Relaxed structures: Cmcm ZrGe2(010) on P42/nmc ZrO2(100)

4 cells of ZrGe2(010) on 3 of ZrO2(100), with [101] along [001]; the film is strained by +0.8% and −3.0% in the plane and +1.0% along its normal. The learned potential PET-MAD placed the film on the substrate, for up to three pairs of terminations. DFT then relaxed up to 6 Å on each side of the interface, with the rest of the substrate held and the rest of the film rigid, and the same atoms of each slab alone.

The interface (32 Ge, 66 O and 49 Zr atoms), relaxed in r2SCAN+rVV10:
147
Lattice="0 5.2012 0 -10.7875 0 0 0 0 48" pbc="T T F"
O -8.991 0.977 7.224
O -5.395 0.977 7.224
O -1.799 0.977 7.224
O -8.99 3.428 7.279
O -5.395 3.428 7.279
O -1.799 3.428 7.279
Zr -7.192 2.107 7.564
Zr -3.596 2.107 7.564
Zr 0 2.107 7.564
Zr -8.989 4.759 8.829
Zr -5.393 4.759 8.829
Zr -1.797 4.759 8.829
O -10.786 0.749 9.083
O -7.19 0.749 9.083
O -3.594 0.749 9.083
O -7.193 3.389 9.116
O -3.597 3.389 9.116
O -0.001 3.389 9.116
O -8.992 4.185 10.893
O -5.396 4.185 10.893
O -1.8 4.185 10.893
O -8.989 1.598 11.047
O -5.393 1.598 11.047
O -1.797 1.598 11.047
Zr -10.785 2.546 11.05
Zr -7.189 2.546 11.05
Zr -3.593 2.546 11.05
Zr -8.99 0 12.735
Zr -5.394 0 12.735
Zr -1.798 0 12.735
O -7.192 1.041 12.735
O -3.596 1.041 12.735
O 0 1.041 12.735
O -7.192 3.642 12.735
O -3.596 3.642 12.735
O 0 3.642 12.735
O -8.99 1.559 14.533
O -5.394 1.559 14.533
O -1.798 1.559 14.533
Zr -7.192 2.601 14.533
Zr -3.596 2.601 14.533
Zr 0 2.601 14.533
O -8.99 4.16 14.533
O -5.394 4.16 14.533
O -1.798 4.16 14.533
Zr -8.99 0 16.331
Zr -5.394 0 16.331
Zr -1.798 0 16.331
O -7.192 1.041 16.331
O -3.596 1.041 16.331
O 0 1.041 16.331
O -7.192 3.642 16.331
O -3.596 3.642 16.331
O 0 3.642 16.331
O -8.99 1.559 18.129
O -5.394 1.559 18.129
O -1.798 1.559 18.129
Zr -7.192 2.601 18.129
Zr -3.596 2.601 18.129
Zr 0 2.601 18.129
O -8.99 4.16 18.129
O -5.394 4.16 18.129
O -1.798 4.16 18.129
Zr -8.99 0 19.927
Zr -5.394 0 19.927
Zr -1.798 0 19.927
O -7.192 1.041 19.927
O -3.596 1.041 19.927
O 0 1.041 19.927
O -7.192 3.642 19.927
O -3.596 3.642 19.927
O 0 3.642 19.927
O -5.357 1.644 21.513
O -8.922 4.052 21.59
Zr -7.139 2.603 21.729
Zr -3.666 2.633 21.677
Zr -0.029 2.566 21.713
O -8.981 1.464 21.78
O -1.917 1.562 21.778
O -1.71 4.149 21.776
O -5.519 4.21 21.851
Zr -8.948 5.179 23.345
O -0.126 0.973 23.39
O -7.003 1.084 23.429
O -10.388 3.561 23.486
O -3.658 3.675 23.509
Zr -1.927 5.111 23.6
O -7.362 3.67 23.679
O -3.773 0.955 23.9
Zr -5.523 4.818 23.992
O -1.628 3.661 25.009
O -9.027 1.03 25.061
Zr -10.683 2.308 25.1
Zr -3.282 2.49 25.234
Zr -7.337 2.256 25.303
O -5.319 3.205 25.402
O -1.64 1.119 25.535
O -6.338 0.531 25.824
O -9.08 3.392 25.869
Zr -1.457 0.634 27.647
Ge -4.112 0.598 27.722
Ge -9.537 0.686 27.796
Zr -9.528 3.279 27.935
Zr -6.78 0.529 27.952
Zr -4.287 3.199 27.992
Ge -1.489 3.221 28.315
Ge -6.915 3.126 28.541
Ge -0.079 1.811 30.022
Ge -2.88 4.543 30.044
Ge -5.444 1.788 30.179
Ge -8.295 4.545 30.189
Zr -2.77 1.9 30.937
Zr -0.185 4.441 30.949
Zr -8.18 1.917 30.971
Zr -5.557 4.411 30.972
Ge -9.567 0.57 33.143
Ge -6.872 0.569 33.147
Ge -4.173 0.57 33.143
Ge -1.478 0.569 33.147
Ge -9.569 3.169 33.147
Ge -6.87 3.171 33.143
Ge -4.175 3.169 33.147
Ge -1.476 3.171 33.143
Zr -5.525 1.87 35.337
Zr -0.131 1.87 35.337
Zr -8.222 4.471 35.337
Zr -2.828 4.471 35.337
Ge -8.221 1.868 36.095
Ge -2.828 1.868 36.095
Ge -5.524 4.469 36.095
Ge -0.131 4.469 36.095
Ge -6.875 0.569 37.924
Ge -1.481 0.569 37.924
Ge -9.572 3.169 37.924
Ge -4.178 3.169 37.924
Zr -9.572 0.569 38.474
Zr -4.178 0.569 38.474
Zr -6.875 3.17 38.474
Zr -1.482 3.17 38.474
Ge -8.22 1.872 40.769
Ge -5.527 1.875 40.79
Ge -2.826 1.872 40.769
Ge -0.133 1.875 40.79
Ge -8.224 4.475 40.79
Ge -5.523 4.472 40.769
Ge -2.83 4.475 40.79
Ge -0.129 4.472 40.769

The strained slab of Cmcm ZrGe2(010) alone (32 Ge and 16 Zr atoms), relaxed in r2SCAN+rVV10:
48
Lattice="0 5.2012 0 -10.7875 0 0 0 0 25.92" pbc="T T F"
Ge -9.545 0.56 6.484
Ge -4.151 0.56 6.485
Ge -6.848 3.16 6.486
Ge -1.454 3.16 6.485
Zr -6.848 0.56 6.554
Zr -1.454 0.56 6.554
Zr -9.545 3.161 6.554
Zr -4.151 3.161 6.554
Ge -5.5 1.861 8.651
Ge -0.106 1.861 8.651
Ge -8.197 4.462 8.651
Ge -2.803 4.462 8.651
Zr -8.197 1.862 9.499
Zr -2.803 1.861 9.499
Zr -5.5 4.462 9.499
Zr -0.106 4.462 9.499
Ge -9.544 0.562 11.687
Ge -6.849 0.56 11.69
Ge -4.151 0.562 11.687
Ge -1.455 0.56 11.69
Ge -9.546 3.161 11.69
Ge -6.848 3.162 11.687
Ge -4.152 3.161 11.69
Ge -1.454 3.162 11.687
Zr -5.503 1.861 13.881
Zr -0.109 1.861 13.881
Zr -8.199 4.462 13.881
Zr -2.806 4.462 13.881
Ge -8.199 1.86 14.638
Ge -2.805 1.86 14.638
Ge -5.502 4.46 14.638
Ge -0.108 4.46 14.638
Ge -6.852 0.56 16.468
Ge -1.458 0.56 16.468
Ge -9.549 3.161 16.468
Ge -4.155 3.161 16.468
Zr -9.55 0.561 17.018
Zr -4.156 0.561 17.018
Zr -6.853 3.161 17.018
Zr -1.459 3.161 17.018
Ge -8.197 1.863 19.312
Ge -5.505 1.866 19.334
Ge -2.804 1.863 19.312
Ge -0.111 1.866 19.334
Ge -8.201 4.466 19.334
Ge -5.5 4.464 19.312
Ge -2.808 4.466 19.334
Ge -0.107 4.464 19.312

The interface (32 Ge, 66 O and 49 Zr atoms), relaxed in r2SCAN+rVV10:
147
Lattice="0 5.2012 0 -10.7875 0 0 0 0 48" pbc="T T F"
O -8.991 0.977 7.169
O -5.395 0.977 7.169
O -1.799 0.977 7.169
O -8.99 3.428 7.224
O -5.395 3.428 7.224
O -1.799 3.428 7.224
Zr -7.192 2.107 7.508
Zr -3.596 2.107 7.508
Zr 0 2.107 7.508
Zr -8.989 4.759 8.774
Zr -5.393 4.759 8.774
Zr -1.797 4.759 8.774
O -10.786 0.749 9.028
O -7.19 0.749 9.028
O -3.594 0.749 9.028
O -7.193 3.389 9.061
O -3.597 3.389 9.061
O -0.001 3.389 9.061
O -8.992 4.185 10.838
O -5.396 4.185 10.838
O -1.8 4.185 10.838
O -8.989 1.598 10.992
O -5.393 1.598 10.992
O -1.797 1.598 10.992
Zr -10.785 2.546 10.995
Zr -7.189 2.546 10.995
Zr -3.593 2.546 10.995
Zr -8.99 0 12.68
Zr -5.394 0 12.68
Zr -1.798 0 12.68
O -7.192 1.041 12.68
O -3.596 1.041 12.68
O 0 1.041 12.68
O -7.192 3.642 12.68
O -3.596 3.642 12.68
O 0 3.642 12.68
O -8.99 1.559 14.478
O -5.394 1.559 14.478
O -1.798 1.559 14.478
Zr -7.192 2.601 14.478
Zr -3.596 2.601 14.478
Zr 0 2.601 14.478
O -8.99 4.16 14.478
O -5.394 4.16 14.478
O -1.798 4.16 14.478
Zr -8.99 0 16.276
Zr -5.394 0 16.276
Zr -1.798 0 16.276
O -7.192 1.041 16.276
O -3.596 1.041 16.276
O 0 1.041 16.276
O -7.192 3.642 16.276
O -3.596 3.642 16.276
O 0 3.642 16.276
O -8.99 1.559 18.073
O -5.394 1.559 18.073
O -1.798 1.559 18.073
Zr -7.192 2.601 18.073
Zr -3.596 2.601 18.073
Zr 0 2.601 18.073
O -8.99 4.16 18.073
O -5.394 4.16 18.073
O -1.798 4.16 18.073
Zr -8.99 0 19.872
Zr -5.394 0 19.872
Zr -1.798 0 19.872
O -7.192 1.041 19.872
O -3.596 1.041 19.872
O 0 1.041 19.872
O -7.192 3.642 19.872
O -3.596 3.642 19.872
O 0 3.642 19.872
O -5.399 1.583 21.571
O -1.796 1.593 21.627
Zr -7.202 2.55 21.596
Zr -3.622 2.557 21.598
O -5.363 4.183 21.648
O -9.022 1.558 21.707
Zr -10.784 2.614 21.661
O -9 4.18 21.689
O -1.763 4.176 21.714
O -7.151 0.96 23.408
O -3.624 0.985 23.426
O -7.088 3.582 23.381
O -3.665 3.603 23.436
O -0.129 0.935 23.535
O -10.686 3.584 23.573
Zr -5.416 4.978 23.607
Zr -8.987 5.138 23.613
Zr -1.887 5.052 23.578
O -9.031 1.564 25.037
Zr -7.197 2.435 25.045
Zr -0.26 2.311 25.148
Zr -3.698 2.418 25.103
O -5.42 1.225 25.211
O -1.877 3.785 25.25
O -1.998 1.229 25.415
O -5.366 3.799 25.41
O -8.456 4.157 25.369
Ge -5.305 1.223 27.268
Ge -2.417 3.928 27.275
Ge -8.104 4.027 27.291
Ge -10.587 1.301 27.71
Zr -5.268 3.863 27.887
Zr -2.49 1.294 28.046
Zr -7.972 1.371 28.207
Zr -10.64 3.91 28.285
Ge -3.904 0.006 30.244
Ge -3.902 2.618 30.232
Ge -6.568 0.019 30.284
Ge -6.559 2.641 30.283
Ge -1.225 2.616 30.349
Ge -9.269 0.032 30.383
Ge -1.224 0.03 30.357
Ge -9.27 2.634 30.388
Zr -10.633 1.326 32.523
Zr -5.239 1.326 32.523
Zr -7.936 3.927 32.523
Zr -2.543 3.927 32.523
Ge -7.936 1.325 33.281
Ge -2.542 1.325 33.281
Ge -10.633 3.925 33.281
Ge -5.239 3.925 33.281
Ge -6.584 0.028 35.026
Ge -1.191 0.028 35.026
Ge -9.281 2.629 35.026
Ge -3.888 2.629 35.026
Zr -9.281 0.028 35.782
Zr -3.887 0.028 35.782
Zr -6.584 2.628 35.782
Zr -1.19 2.628 35.782
Ge -10.628 1.327 37.984
Ge -7.934 1.329 37.981
Ge -5.234 1.327 37.984
Ge -2.54 1.329 37.981
Ge -10.631 3.93 37.981
Ge -7.931 3.928 37.984
Ge -5.237 3.93 37.981
Ge -2.537 3.928 37.984
Zr -6.589 0.029 40.151
Zr -1.195 0.029 40.151
Zr -9.286 2.629 40.151
Zr -3.892 2.629 40.151
Ge -9.283 0.03 40.893
Ge -3.889 0.03 40.893
Ge -6.586 2.63 40.893
Ge -1.192 2.63 40.893

The strained slab of Cmcm ZrGe2(010) alone (32 Ge and 16 Zr atoms), relaxed in r2SCAN+rVV10:
48
Lattice="0 5.2012 0 -10.7875 0 0 0 0 26.88" pbc="T T F"
Ge -7.911 3.955 6.721
Ge -2.519 3.956 6.723
Ge -10.609 1.355 6.775
Ge -5.215 1.355 6.793
Zr -7.911 1.355 7.45
Zr -2.519 1.355 7.45
Zr -10.609 3.956 7.453
Zr -5.215 3.955 7.452
Ge -6.564 0.054 9.649
Ge -1.169 0.055 9.648
Ge -9.26 2.654 9.648
Ge -3.865 2.655 9.649
Ge -9.26 0.056 9.65
Ge -3.866 0.055 9.651
Ge -6.563 2.655 9.651
Ge -1.169 2.654 9.65
Zr -10.609 1.355 11.846
Zr -5.215 1.355 11.846
Zr -7.912 3.955 11.846
Zr -2.518 3.955 11.846
Ge -7.911 1.353 12.604
Ge -2.518 1.353 12.604
Ge -10.608 3.954 12.604
Ge -5.215 3.954 12.604
Ge -6.56 0.056 14.349
Ge -1.166 0.056 14.349
Ge -9.257 2.657 14.349
Ge -3.863 2.657 14.349
Zr -9.257 0.056 15.105
Zr -3.863 0.056 15.105
Zr -6.56 2.657 15.105
Zr -1.166 2.657 15.105
Ge -10.603 1.356 17.307
Ge -7.909 1.358 17.304
Ge -5.209 1.356 17.307
Ge -2.516 1.358 17.304
Ge -10.606 3.958 17.304
Ge -7.906 3.956 17.307
Ge -5.213 3.958 17.304
Ge -2.513 3.956 17.307
Zr -6.564 0.057 19.474
Zr -1.171 0.057 19.474
Zr -9.261 2.658 19.474
Zr -3.867 2.658 19.474
Ge -9.258 0.058 20.216
Ge -3.865 0.058 20.216
Ge -6.561 2.659 20.216
Ge -1.168 2.659 20.216

The interface (32 Ge, 66 O and 49 Zr atoms), relaxed in r2SCAN+rVV10:
147
Lattice="0 5.2012 0 -10.7875 0 0 0 0 48" pbc="T T F"
O -8.991 0.977 7.27
O -5.395 0.977 7.27
O -1.799 0.977 7.27
O -8.99 3.428 7.325
O -5.395 3.428 7.325
O -1.799 3.428 7.325
Zr -7.192 2.107 7.61
Zr -3.596 2.107 7.61
Zr 0 2.107 7.61
Zr -8.989 4.759 8.875
Zr -5.393 4.759 8.875
Zr -1.797 4.759 8.875
O -10.786 0.749 9.129
O -7.19 0.749 9.129
O -3.594 0.749 9.129
O -7.193 3.389 9.162
O -3.597 3.389 9.162
O -0.001 3.389 9.162
O -8.992 4.185 10.939
O -5.396 4.185 10.939
O -1.8 4.185 10.939
O -8.989 1.598 11.094
O -5.393 1.598 11.094
O -1.797 1.598 11.094
Zr -10.785 2.546 11.097
Zr -7.189 2.546 11.097
Zr -3.593 2.546 11.097
Zr -8.99 0 12.781
Zr -5.394 0 12.781
Zr -1.798 0 12.781
O -7.192 1.041 12.781
O -3.596 1.041 12.781
O 0 1.041 12.781
O -7.192 3.642 12.781
O -3.596 3.642 12.781
O 0 3.642 12.781
O -8.99 1.559 14.579
O -5.394 1.559 14.579
O -1.798 1.559 14.579
Zr -7.192 2.601 14.579
Zr -3.596 2.601 14.579
Zr 0 2.601 14.579
O -8.99 4.16 14.579
O -5.394 4.16 14.579
O -1.798 4.16 14.579
Zr -8.99 0 16.377
Zr -5.394 0 16.377
Zr -1.798 0 16.377
O -7.192 1.041 16.377
O -3.596 1.041 16.377
O 0 1.041 16.377
O -7.192 3.642 16.377
O -3.596 3.642 16.377
O 0 3.642 16.377
O -8.99 1.559 18.175
O -5.394 1.559 18.175
O -1.798 1.559 18.175
Zr -7.192 2.601 18.175
Zr -3.596 2.601 18.175
Zr 0 2.601 18.175
O -8.99 4.16 18.175
O -5.394 4.16 18.175
O -1.798 4.16 18.175
Zr -8.99 0 19.973
Zr -5.394 0 19.973
Zr -1.798 0 19.973
O -7.192 1.041 19.973
O -3.596 1.041 19.973
O 0 1.041 19.973
O -7.192 3.642 19.973
O -3.596 3.642 19.973
O 0 3.642 19.973
O -8.99 1.596 21.659
O -5.389 1.561 21.73
Zr -7.186 2.55 21.704
Zr -10.786 2.587 21.748
Zr -3.6 2.58 21.723
O -1.787 1.561 21.803
O -9.014 4.147 21.802
O -5.368 4.172 21.757
O -1.811 4.184 21.777
O -10.683 0.932 23.524
O -7.207 0.933 23.512
O -3.613 0.985 23.53
O -7.072 3.55 23.552
O -3.624 3.607 23.554
O -0.152 3.59 23.655
Zr -8.956 4.939 23.717
Zr -5.387 5.07 23.67
Zr -1.793 5.16 23.663
O -1.731 1.588 25.096
Zr -10.556 2.274 25.21
Zr -7.218 2.318 25.189
Zr -3.589 2.424 25.19
O -8.933 3.62 25.246
O -8.903 1.107 25.348
O -5.377 1.356 25.255
O -5.421 3.92 25.512
O -2.293 4.22 25.611
Ge -5.36 4.562 27.346
Ge -2.384 4.661 27.425
Ge -10.568 4.697 27.999
Ge -2.669 2.022 28.074
Ge -10.632 2.105 28.061
Ge -7.907 2.146 28.123
Ge -7.868 4.681 28.12
Ge -5.305 2.124 28.289
Zr -1.216 3.36 30.213
Zr -9.337 0.832 30.268
Zr -3.955 0.918 30.4
Zr -6.682 3.384 30.447
Ge -3.941 3.494 30.939
Ge -6.652 0.789 30.962
Ge -1.255 0.773 30.961
Ge -9.36 3.424 31.01
Ge -7.99 2.125 32.77
Ge -2.596 2.125 32.77
Ge -10.687 4.725 32.77
Ge -5.293 4.725 32.77
Zr -10.687 2.124 33.526
Zr -5.293 2.124 33.526
Zr -7.99 4.725 33.526
Zr -2.596 4.725 33.526
Ge -9.34 0.821 35.72
Ge -6.642 0.823 35.716
Ge -3.946 0.821 35.72
Ge -1.248 0.823 35.716
Ge -9.339 3.424 35.716
Ge -6.643 3.422 35.72
Ge -3.945 3.424 35.716
Ge -1.25 3.422 35.72
Zr -7.994 2.123 37.888
Zr -2.6 2.123 37.888
Zr -10.691 4.724 37.888
Zr -5.297 4.724 37.888
Ge -10.689 2.123 38.705
Ge -5.295 2.123 38.705
Ge -7.992 4.724 38.705
Ge -2.598 4.724 38.705
Zr -6.643 0.822 40.742
Zr -1.249 0.822 40.742
Zr -9.34 3.422 40.742
Zr -3.946 3.422 40.742
Ge -9.339 0.821 40.819
Ge -3.945 0.821 40.819
Ge -6.642 3.421 40.819
Ge -1.248 3.421 40.819

The strained slab of Cmcm ZrGe2(010) alone (32 Ge and 16 Zr atoms), relaxed in r2SCAN+rVV10:
48
Lattice="0 5.2012 0 -10.7875 0 0 0 0 25.92" pbc="T T F"
Ge -10.626 2.122 6.571
Ge -7.928 2.122 6.559
Ge -5.233 2.122 6.572
Ge -2.536 2.122 6.559
Ge -10.624 4.723 6.555
Ge -7.93 4.723 6.569
Ge -5.231 4.723 6.554
Ge -2.538 4.723 6.569
Zr -9.277 0.82 8.897
Zr -3.884 0.82 8.898
Zr -6.58 3.421 8.897
Zr -1.186 3.421 8.897
Ge -6.58 0.82 9.446
Ge -1.186 0.82 9.447
Ge -9.277 3.421 9.447
Ge -3.883 3.421 9.446
Ge -7.928 2.121 11.289
Ge -2.534 2.121 11.289
Ge -10.625 4.721 11.289
Ge -5.231 4.721 11.289
Zr -10.624 2.12 12.045
Zr -5.231 2.12 12.045
Zr -7.928 4.721 12.045
Zr -2.534 4.721 12.045
Ge -9.278 0.818 14.239
Ge -6.579 0.819 14.235
Ge -3.884 0.818 14.239
Ge -1.186 0.819 14.235
Ge -9.276 3.42 14.235
Ge -6.581 3.418 14.239
Ge -3.882 3.42 14.235
Ge -1.187 3.418 14.239
Zr -7.932 2.119 16.407
Zr -2.538 2.119 16.407
Zr -10.629 4.72 16.407
Zr -5.235 4.72 16.407
Ge -10.626 2.119 17.224
Ge -5.232 2.119 17.224
Ge -7.929 4.72 17.224
Ge -2.536 4.72 17.224
Ge -9.276 0.817 19.338
Zr -6.58 0.818 19.261
Ge -3.883 0.817 19.338
Zr -1.187 0.818 19.261
Zr -9.277 3.418 19.261
Ge -6.58 3.417 19.338
Zr -3.884 3.418 19.261
Ge -1.186 3.417 19.338
